Relaxed structures from a DFT study of S substituting for Si at the (101) twin boundary in C54 TiSi2

They can include metastable forms and reference structures, such as a clean host or a free molecule. Learned potentials proposed many of the starting structures, and made any amorphous part.

A slab (SSi111Ti56), relaxed in r2SCAN with the first 20 atoms held:
168
Lattice="8.228 4.885 0 -8.228 4.885 0 0 0 39.89" pbc="T T F"
Ti 1.039 1.684 16.907
Ti -5.15 4.126 16.907
Ti 3.078 4.126 16.907
Ti 1.039 6.569 16.907
Si 2.454 2.659 18.899
Ti -3.07 2.854 18.903
Si -0.406 2.855 18.904
Si -6.565 5.101 18.899
Si 1.663 5.101 18.899
Si -3.705 5.297 18.904
Ti -1.041 5.296 18.903
Si 4.523 5.297 18.904
Ti 7.187 5.296 18.903
Si 2.454 7.544 18.899
Ti -3.07 7.739 18.903
Si -0.406 7.74 18.904
Ti 1.041 1.681 20.889
Ti -5.151 4.123 20.889
Ti 3.077 4.123 20.889
Ti 1.041 6.566 20.889
Si 1.535 3.138 6.353
Si -3.587 3.261 6.38
Si -5.61 5.852 6.443
Si 1.377 8.614 6.446
Si -0.476 0.764 6.52
Ti -1.056 3.183 6.485
Si 4.449 3.211 6.492
Ti 5.182 5.648 6.527
Ti -3.049 5.66 6.499
Ti -1.137 8.082 6.506
Si -0.471 5.65 6.57
Si 2.788 6.593 6.588
Ti 3.065 4.389 8.393
Ti 1.035 1.869 8.507
Ti -5.154 4.32 8.468
Si -2.344 4.338 8.542
Si 0.346 4.342 8.482
Si -4.417 6.806 8.55
Ti 1.013 6.822 8.471
Si -1.75 1.907 8.563
Si 5.852 4.337 8.569
Si -1.794 6.781 8.57
Si 0.235 9.231 8.594
Si 3.916 6.777 8.693
Ti -1.032 0.628 10.637
Ti -3.078 3.067 10.629
Si -0.279 3.076 10.615
Si 2.376 3.11 10.574
Ti 5.145 3.06 10.64
Si -6.47 5.532 10.617
Si -3.818 5.504 10.629
Ti -1.031 5.507 10.622
Si 1.739 5.545 10.587
Si 2.354 7.98 10.613
Si 4.414 5.486 10.683
Si -0.309 7.946 10.651
Si -2.358 1.799 12.707
Si 0.309 1.799 12.692
Si -4.423 4.237 12.703
Si -1.74 4.242 12.701
Ti 1.035 4.24 12.694
Si 3.793 4.232 12.72
Si 6.478 4.237 12.706
Ti -5.142 6.684 12.692
Si -2.364 6.677 12.705
Si 0.315 6.677 12.7
Ti 3.081 6.678 12.7
Ti 1.028 9.123 12.704
Si -0.3 0.524 14.766
Si 1.759 2.947 14.787
Si -3.807 2.964 14.767
Ti -1.028 2.963 14.773
Si 4.422 2.961 14.772
Si -5.87 5.39 14.787
Ti -3.081 5.402 14.774
Si -0.303 5.407 14.766
Si 2.354 5.39 14.793
Ti 5.146 5.404 14.774
Ti -1.028 7.848 14.773
Si 1.76 7.832 14.791
Si -1.756 1.691 16.836
Si -2.354 4.133 16.837
Si 5.874 4.133 16.836
Si -1.757 6.575 16.836
Si 0.292 4.123 16.863
Si -4.404 6.565 16.864
Si 3.824 6.565 16.862
Si 0.292 9.009 16.862
Si 0.291 4.121 20.943
Si -4.402 6.563 20.944
Si 3.826 6.564 20.944
Si 0.291 9.007 20.943
Si -1.756 1.69 20.972
Si -2.355 4.132 20.972
Si 5.874 4.132 20.972
Si -1.756 6.575 20.972
Si -0.305 0.524 23.038
Si 1.76 2.94 23.005
Si -3.808 2.967 23.039
Ti -1.031 2.965 23.038
Si 4.422 2.967 23.038
Si -5.871 5.382 23.005
Ti -3.081 5.407 23.037
Si -0.304 5.409 23.037
Si 2.356 5.383 23.005
Ti 5.146 5.407 23.037
Ti -1.029 7.849 23.038
Si 1.761 7.825 23.004
Si -2.364 1.801 25.113
Si 0.313 1.789 25.108
Si -4.421 4.233 25.109
Si -1.749 4.244 25.117
Ti 1.032 4.229 25.087
Si 3.805 4.231 25.11
Si 6.476 4.244 25.111
Ti -5.142 6.673 25.088
Si -2.363 6.687 25.115
Si 0.312 6.672 25.106
Ti 3.086 6.674 25.09
Ti 1.032 9.115 25.087
Ti -1.03 0.625 27.195
Ti -3.087 3.072 27.197
Si -0.306 3.072 27.177
Si 2.373 3.068 27.176
Ti 5.15 3.072 27.201
Si -6.47 5.507 27.172
Si -3.804 5.516 27.192
Ti -1.027 5.516 27.205
Si 1.749 5.506 27.18
Si 4.426 5.511 27.187
Si -0.315 7.949 27.17
Si 2.365 7.947 27.177
Si 3.795 6.778 29.242
Si 0.287 9.21 29.235
Si -1.751 1.906 29.271
Ti 1.045 1.898 29.253
Ti -5.159 4.347 29.262
Si 0.29 4.333 29.265
Ti 3.071 4.333 29.271
Si -2.353 4.351 29.279
Si 5.86 4.36 29.289
Si -4.399 6.791 29.267
Si -1.736 6.81 29.303
Ti 1.033 6.788 29.264
Si -0.157 0.723 31.239
Si -3.854 3.175 31.315
Si 2.341 5.616 31.338
Si -5.845 5.662 31.342
Ti -1.042 3.151 31.36
Si 1.74 3.18 31.361
Si 4.497 3.175 31.371
Ti -3.044 5.594 31.389
Si -0.274 5.628 31.367
Ti 5.126 5.649 31.374
Si 1.707 8.092 31.387
Ti -1.038 8.068 31.454
Si 6.883 5.347 33.244
Si -4.56 4.468 33.299
Si 3.692 4.495 33.275
Ti 3.16 2.033 33.447
Si -2.669 2.442 33.446
Si -1.482 4.62 33.384
Ti -7.165 4.689 33.45
Si 0.334 6.948 33.431
Ti 3 6.916 33.398
Ti 1.093 4.32 33.479
Si -2.394 6.835 33.577
S 1.155 2.114 34.581

A slab (SSi111Ti56), relaxed in r2SCAN with the first 20 atoms held:
168
Lattice="8.228 4.885 0 -8.228 4.885 0 0 0 39.89" pbc="T T F"
Ti 1.039 1.684 16.907
Ti -5.15 4.126 16.907
Ti 3.078 4.126 16.907
Ti 1.039 6.569 16.907
Si 2.454 2.659 18.899
Ti -3.07 2.854 18.903
Si -0.406 2.855 18.904
Si -6.565 5.101 18.899
Si 1.663 5.101 18.899
Si -3.705 5.297 18.904
Ti -1.041 5.296 18.903
Si 4.523 5.297 18.904
Ti 7.187 5.296 18.903
Si 2.454 7.544 18.899
Ti -3.07 7.739 18.903
Si -0.406 7.74 18.904
Ti 1.041 1.681 20.889
Ti -5.151 4.123 20.889
Ti 3.077 4.123 20.889
Ti 1.041 6.566 20.889
Si 1.536 3.14 6.354
Si -3.586 3.261 6.38
Si -5.61 5.852 6.444
Si 1.377 8.614 6.447
Si -0.475 0.764 6.52
Ti -1.056 3.182 6.485
Si 4.449 3.212 6.492
Ti 5.183 5.648 6.527
Ti -3.049 5.659 6.498
Ti -1.137 8.082 6.506
Si -0.47 5.65 6.57
Si 2.788 6.592 6.588
Ti 3.066 4.389 8.393
Ti 1.035 1.869 8.507
Ti -5.154 4.319 8.468
Si -2.343 4.337 8.542
Si 0.346 4.342 8.482
Si -4.417 6.806 8.55
Ti 1.013 6.822 8.471
Si -1.749 1.907 8.562
Si 5.852 4.337 8.569
Si -1.793 6.781 8.57
Si 0.235 9.231 8.594
Si 3.917 6.777 8.694
Ti -1.031 0.628 10.637
Ti -3.077 3.067 10.629
Si -0.279 3.076 10.615
Si 2.376 3.11 10.574
Ti 5.145 3.06 10.64
Si -6.47 5.531 10.616
Si -3.818 5.504 10.629
Ti -1.031 5.507 10.622
Si 1.74 5.545 10.587
Si 2.354 7.98 10.613
Si 4.414 5.486 10.684
Si -0.309 7.946 10.651
Si -2.358 1.799 12.707
Si 0.309 1.799 12.692
Si -4.423 4.237 12.703
Si -1.74 4.242 12.701
Ti 1.035 4.24 12.694
Si 3.793 4.232 12.72
Si 6.478 4.237 12.706
Ti -5.142 6.684 12.693
Si -2.364 6.677 12.705
Si 0.315 6.677 12.7
Ti 3.081 6.678 12.7
Ti 1.029 9.123 12.704
Si -0.3 0.524 14.766
Si 1.759 2.946 14.787
Si -3.807 2.964 14.767
Ti -1.028 2.963 14.773
Si 4.422 2.961 14.772
Si -5.87 5.39 14.787
Ti -3.081 5.402 14.774
Si -0.303 5.407 14.767
Si 2.354 5.39 14.793
Ti 5.146 5.404 14.774
Ti -1.028 7.848 14.773
Si 1.76 7.832 14.791
Si -1.756 1.691 16.836
Si -2.354 4.132 16.837
Si 5.875 4.133 16.836
Si -1.757 6.575 16.836
Si 0.292 4.123 16.863
Si -4.404 6.565 16.864
Si 3.824 6.566 16.862
Si 0.292 9.009 16.862
Si 0.291 4.122 20.943
Si -4.402 6.564 20.944
Si 3.826 6.564 20.943
Si 0.291 9.007 20.943
Si -1.756 1.691 20.973
Si -2.355 4.133 20.973
Si 5.874 4.133 20.973
Si -1.756 6.576 20.973
Si -0.305 0.526 23.038
Si 1.761 2.939 23.004
Si -3.806 2.969 23.037
Ti -1.031 2.967 23.041
Si 4.423 2.968 23.038
Si -5.871 5.382 23.003
Ti -3.079 5.409 23.041
Si -0.304 5.41 23.037
Si 2.357 5.381 23.004
Ti 5.148 5.409 23.04
Si 1.762 7.824 23.003
Ti -1.029 7.851 23.039
Si -2.362 1.811 25.116
Si 0.311 1.789 25.107
Si -4.419 4.231 25.105
Ti 1.032 4.229 25.084
Si 3.804 4.231 25.107
Si -1.747 4.254 25.121
Si 6.477 4.255 25.114
Ti -5.142 6.671 25.084
Si -2.362 6.697 25.118
Si 0.314 6.671 25.103
Ti 3.086 6.672 25.084
Ti 1.033 9.115 25.083
Ti -1.031 0.633 27.209
Ti -3.081 3.081 27.209
Si -0.304 3.077 27.179
Si 2.366 3.059 27.165
Ti 5.154 3.078 27.213
Si -6.472 5.502 27.166
Si -3.797 5.521 27.178
Ti -1.03 5.526 27.219
Si 1.748 5.497 27.168
Si 4.431 5.515 27.175
Si 2.369 7.942 27.165
Si -0.32 7.953 27.162
Ti -5.151 4.337 29.241
Ti 3.077 4.33 29.243
Si -4.413 6.776 29.227
Ti 1.039 6.774 29.243
Si 3.808 6.772 29.227
Si 0.313 9.198 29.192
Si -1.754 1.949 29.29
Ti 1.028 1.889 29.252
Si 0.289 4.334 29.268
Si -2.354 4.397 29.295
Si 5.853 4.398 29.308
Si -1.726 6.847 29.338
Si -0.224 0.695 31.195
Si -3.867 3.185 31.277
Si 1.773 3.165 31.336
Si 4.385 3.229 31.272
Si -5.879 5.617 31.315
Si 2.344 5.603 31.303
Si 1.744 8.05 31.317
Ti -1.03 3.162 31.433
Si -0.269 5.629 31.356
Ti 5.149 5.676 31.44
Ti -3.072 5.631 31.452
Ti -1.099 8.068 31.585
Ti 3.193 1.978 33.333
Si -4.671 4.408 33.344
Si 3.702 4.469 33.319
Si 6.919 5.498 33.333
Ti -7.182 4.482 33.357
Ti 1.12 4.491 33.391
Si 0.502 6.933 33.397
Ti 3.038 6.876 33.358
Si 0.615 2.098 33.52
Si -2.742 2.656 33.48
Si -1.366 4.637 33.601
S -2.49 6.641 33.598
